Relaxed structures from a DFT study of a free-standing (100) film of 6 cation layers cut from polar orthorhombic (Pca21) Hf0.5Zr0.5O2; polar axis c, Hf and Zr in alternate planes, with 2 × (O added as a peroxide) on each face per 26 Å² cell

They can include metastable forms, forms that only their symmetry keeps from distorting, and reference structures, such as a clean host or a free molecule. Many lattices were held, and may come from another functional. Learned potentials proposed many of the starting structures, and made any amorphous part.

A film (6 Hf, 28 O and 6 Zr atoms), relaxed in r2SCAN+rVV10:
40
Lattice="5.0387 0 0 0 5.0614 0 0 0 31" pbc="T T F"
O 0.429 4.326 7.018
O 2.987 2.762 7.751
O 1.915 1.731 7.897
O 4.846 0.064 8.056
Zr 1.282 3.65 8.721
Hf 3.626 1.267 9.115
O 4.826 2.808 9.724
O 2.301 4.94 10.019
O 2.425 2.406 10.453
O 4.714 0.381 10.774
Zr 3.712 3.715 11.415
Hf 1.304 1.167 11.696
O 0.319 2.918 12.29
O 2.659 4.981 12.726
O 2.675 2.431 13.036
O 0.276 0.402 13.425
Zr 1.316 3.688 14.039
Hf 3.674 1.158 14.35
O 4.688 2.924 14.908
O 2.325 4.968 15.381
O 2.327 2.419 15.662
O 4.714 0.399 16.072
Zr 3.693 3.682 16.675
Hf 1.333 1.134 16.983
O 0.3 2.891 17.558
O 2.678 4.948 18.002
O 2.657 2.396 18.326
O 0.29 0.351 18.684
Zr 1.278 3.661 19.333
Hf 3.693 1.113 19.605
O 4.713 2.807 20.225
O 2.438 4.871 20.586
O 2.328 2.316 21.032
O 4.859 0.185 21.246
Zr 3.669 3.705 21.938
Hf 1.321 1.012 22.253
O 4.928 2.492 22.955
O 1.953 4.221 23.148
O 3.027 0.197 23.249
O 0.577 1.726 23.982

A film (6 Hf, 28 O and 6 Zr atoms), relaxed in r2SCAN+rVV10:
40
Lattice="5.0387 0 0 0 5.0614 0 0 0 31" pbc="T T F"
O 0.459 4.356 7.003
O 3.023 2.796 7.736
O 1.95 1.765 7.883
O 4.879 0.096 8.04
Zr 1.318 3.684 8.705
Hf 3.661 1.301 9.101
O 4.866 2.838 9.711
O 2.336 4.974 10.001
O 2.463 2.44 10.444
O 4.751 0.408 10.752
Zr 3.751 3.75 11.402
Hf 1.336 1.198 11.679
O 0.343 2.936 12.285
O 2.689 5.013 12.705
O 2.701 2.464 13.033
O 0.299 0.414 13.395
Zr 1.344 3.718 14.032
Hf 3.704 1.182 14.329
O 4.74 2.921 14.915
O 2.37 4.989 15.359
O 2.376 2.44 15.675
O 4.77 0.383 16.013
Zr 3.757 3.708 16.679
Hf 1.351 1.141 16.959
O 0.306 2.821 17.581
O 2.669 4.963 17.981
O 2.711 2.432 18.329
O 0.201 0.209 18.577
Zr 1.345 3.693 19.321
Hf 3.726 1.126 19.571
O 0.101 2.421 20.27
O 2.231 0.099 20.547
O 2.543 2.622 21.024
O 4.696 0.058 21.201
Hf 1.108 1.341 21.867
Zr 3.428 4.007 22.295
O 4.951 2.603 22.92
O 2.678 0.78 23.18
O 1.613 4.79 23.182
O 4.207 3.241 23.997

A film (6 Hf, 28 O and 6 Zr atoms), relaxed in r2SCAN+rVV10:
40
Lattice="5.0387 0 0 0 5.0614 0 0 0 31" pbc="T T F"
O 1.818 3.317 6.981
O 0.344 0.803 7.925
O 4.319 4.81 7.873
O 2.468 2.51 8.001
Zr 1.095 4.002 8.737
Hf 3.699 1.333 9.134
O 4.872 2.857 9.758
O 2.372 5.013 10.031
O 2.526 2.414 10.571
O 4.849 0.335 10.66
Zr 3.761 3.75 11.451
Hf 1.359 1.197 11.712
O 0.325 2.897 12.332
O 2.689 5.015 12.738
O 2.686 2.461 13.116
O 0.267 0.377 13.402
Zr 1.331 3.71 14.076
Hf 3.705 1.174 14.378
O 4.735 2.911 14.957
O 2.359 4.986 15.4
O 2.366 2.435 15.719
O 4.761 0.39 16.085
Zr 3.724 3.695 16.714
Hf 1.36 1.149 17.017
O 0.317 2.888 17.604
O 2.702 4.963 18.03
O 2.678 2.41 18.373
O 0.31 0.353 18.712
Zr 1.303 3.672 19.374
Hf 3.721 1.125 19.639
O 4.743 2.812 20.268
O 2.467 4.882 20.619
O 2.355 2.327 21.073
O 4.89 0.191 21.278
Zr 3.695 3.716 21.974
Hf 1.347 1.023 22.29
O 4.952 2.502 22.992
O 1.981 4.234 23.184
O 3.054 0.21 23.283
O 0.599 1.734 24.019
